Relaxed surfaces of Rb2PtF6 (P-3m1)

Miller indices refer to the conventional cell with roughly a = 5.9 Å, c = 4.8 Å. A slab's termination, or an adsorbate's site, needn't be the most stable one. Unless it was free, the lattice is the bulk crystal's, which may come from another functional.

A (0001) slab (18 F, 3 Pt and 6 Rb atoms), relaxed in r2SCAN:
27
Lattice="5.951 0 0 -2.9755 5.1537 0 0 0 28.1914" pbc="T T F"
Rb 2.975 1.718 8.08
F 0 1.609 8.241
F -1.582 4.349 8.241
F 1.582 4.349 8.241
Pt 0 0 9.326
F 1.421 0.82 10.389
F 4.53 0.82 10.389
F 2.975 3.513 10.389
Rb 0 3.436 10.686
Rb 2.975 1.718 12.729
F 0 1.637 13.038
F -1.558 4.335 13.038
F 1.558 4.335 13.038
Pt 0 0 14.096
F 1.417 0.818 15.154
F 4.534 0.818 15.154
F 2.975 3.517 15.154
Rb 0 3.436 15.463
Rb 2.975 1.718 17.505
F 0 1.641 17.802
F -1.554 4.333 17.802
F 1.554 4.333 17.802
Pt 0 0 18.865
F 1.393 0.804 19.951
F 4.558 0.804 19.951
F 2.975 3.545 19.951
Rb 0 3.436 20.111

A (01-12) slab (30 F, 5 Pt and 10 Rb atoms), relaxed in r2SCAN:
45
Lattice="5.951 0 0 0 11.3568 0 0 0 27.1601" pbc="T T F"
F 1.424 2.345 8.047
F 4.527 2.345 8.047
Rb 2.975 11.341 8.796
F 0 0.165 8.999
Pt 0 2.079 9.326
F 0 4.014 9.643
Rb 2.975 4.047 9.789
F 1.584 8.951 10.054
F 4.367 8.951 10.054
F 1.435 1.752 10.627
F 4.516 1.752 10.627
Rb 0 6.595 10.965
F 2.975 6.733 11.003
Pt 2.975 8.655 11.371
F 2.975 10.573 11.696
Rb 0 10.807 11.896
F 1.425 4.331 12.291
F 4.526 4.331 12.291
F 1.56 8.347 12.686
F 4.391 8.347 12.686
Rb 2.975 1.862 13.064
F 0 2.074 13.305
Pt 0 4.004 13.58
F 0 5.933 13.855
Rb 2.975 6.145 14.096
F 1.56 11.017 14.474
F 4.391 11.017 14.474
F 1.425 3.676 14.869
F 4.526 3.676 14.869
Rb 0 8.557 15.264
F 2.975 8.791 15.465
Pt 2.975 10.709 15.789
F 2.975 1.274 16.157
Rb 0 1.412 16.196
F 1.435 6.256 16.533
F 4.516 6.256 16.533
F 1.584 10.413 17.106
F 4.367 10.413 17.106
Rb 2.975 3.96 17.371
F 0 3.993 17.517
Pt 0 5.928 17.834
F 0 7.842 18.161
Rb 2.975 8.023 18.364
F 1.424 5.662 19.113
F 4.527 5.662 19.113

A (01-11) slab (18 F, 3 Pt and 6 Rb atoms), relaxed in r2SCAN:
27
Lattice="5.951 0 0 -2.9755 7.021 0 0 0 25.5628" pbc="T T F"
F 1.425 3.11 7.997
F 4.526 3.11 7.997
F 0 5.173 9.046
Rb 2.975 5.311 9.156
Pt 0 3.239 9.293
Rb 2.975 1.127 9.474
F 0 1.291 9.522
F 1.432 3.335 10.635
F 4.519 3.335 10.635
F -1.422 6.375 11.451
F 1.422 6.375 11.451
F 2.975 1.375 12.454
Rb 0 1.656 12.611
Pt 0 6.476 12.781
Rb 2.975 4.275 12.952
F 0 4.556 13.109
F -1.422 6.577 14.112
F 1.422 6.577 14.112
F 1.544 2.596 14.928
F 4.407 2.596 14.928
F 2.975 4.64 16.041
Rb 0 4.804 16.088
Pt 2.975 2.692 16.27
Rb 0 0.62 16.407
F 2.975 0.758 16.517
F 1.55 2.821 17.566
F 4.401 2.821 17.566

A (10-10) slab (18 F, 3 Pt and 6 Rb atoms), relaxed in r2SCAN:
27
Lattice="4.768 0 0 0 5.951 0 0 0 29.6432" pbc="T T F"
F 3.696 2.975 8.041
Rb 3.333 0 8.133
F 1.036 1.523 8.837
F 1.036 4.428 8.837
Pt 0.018 2.975 9.644
F 3.741 1.554 10.484
F 3.741 4.397 10.484
F 1.096 2.975 11.278
Rb 1.37 0 11.413
Rb 3.4 2.975 13.088
F 3.714 0 13.183
F 1.058 1.418 14.006
F 1.058 4.533 14.006
Pt 0 0 14.822
F 3.71 1.418 15.637
F 3.71 4.533 15.637
F 1.054 0 16.46
Rb 1.368 2.975 16.555
Rb 3.398 0 18.23
F 3.672 2.975 18.365
F 1.027 1.554 19.159
F 1.027 4.397 19.159
Pt 4.75 2.975 20
F 3.732 1.523 20.807
F 3.732 4.428 20.807
Rb 1.435 0 21.51
F 1.072 2.975 21.603
